Relaxed crystal structures

MgSb2 (I4122), relaxed in r2SCAN:
{"group": "I4_122", "cell": {"a": 8.659, "c": 5.006}, "sites": [["Mg", "4b", 0, 0, 0.5], ["Sb", "8f", 0.0408, 0.25, 0.125]]}

Mg3HgSb8 (C222), relaxed in r2SCAN+rVV10:
{"group": "C222", "cell": {"a": 12.225, "b": 12.168, "c": 5.008}, "sites": [["Hg", "2a", 0, 0, 0], ["Mg", "2c", 0.5, 0, 0.5], ["Mg", "4k", 0.25, 0.25, 0.2471], ["Sb", "8l", 0.1472, 0.1039, 0.6278], ["Sb", "8l", 0.6442, 0.1053, 0.1247]]}

Mg4CdSb10 (I41), relaxed in r2SCAN+rVV10:
{"group": "I4_1", "cell": {"a": 19.228, "c": 4.998}, "sites": [["Cd", "4a", 0, 0, 0.5], ["Mg", "8b", 0.2004, 0.6002, 0.5009], ["Mg", "8b", 0.3998, 0.2006, 0.4998], ["Sb", "8b", 0.109, 0.0339, 0.1271], ["Sb", "8b", 0.3073, 0.6344, 0.1237], ["Sb", "8b", 0.5077, 0.2352, 0.1268], ["Sb", "8b", 0.7077, 0.8343, 0.1259], ["Sb", "8b", 0.9082, 0.433, 0.1246]]}

Mg3ZnSb8 (C222), relaxed in r2SCAN+rVV10:
{"group": "C222", "cell": {"a": 12.012, "b": 12.151, "c": 4.905}, "sites": [["Zn", "2a", 0, 0, 0], ["Mg", "2c", 0.5, 0, 0.5], ["Mg", "4k", 0.25, 0.25, 0.2703], ["Sb", "8l", 0.1383, 0.1023, 0.6416], ["Sb", "8l", 0.6462, 0.1066, 0.1208]]}

Mg3CdSb8 (P1), relaxed in r2SCAN+rVV10:
{"group": "P1", "cell": {"a": 11.148, "b": 6.168, "c": 6.201, "alpha": 90.14, "beta": 89.87, "gamma": 90.1}, "sites": [["Cd", "1a", 0.15, 0.1, 0.26], ["Mg", "1a", 0.8547, 0.8824, 0.7659], ["Mg", "1a", 0.6494, 0.3841, 0.2664], ["Mg", "1a", 0.3551, 0.5953, 0.7637], ["Sb", "1a", 0.1436, 0.4191, 0.5875], ["Sb", "1a", 0.861, 0.5625, 0.0926], ["Sb", "1a", 0.6442, 0.0638, 0.5949], ["Sb", "1a", 0.3609, 0.9169, 0.0933], ["Sb", "1a", 1.0006, 0.2318, 0.9173], ["Sb", "1a", 0.0039, 0.7523, 0.4199], ["Sb", "1a", 0.5, 0.2511, 0.9228], ["Sb", "1a", 0.5045, 0.7321, 0.4214]]}
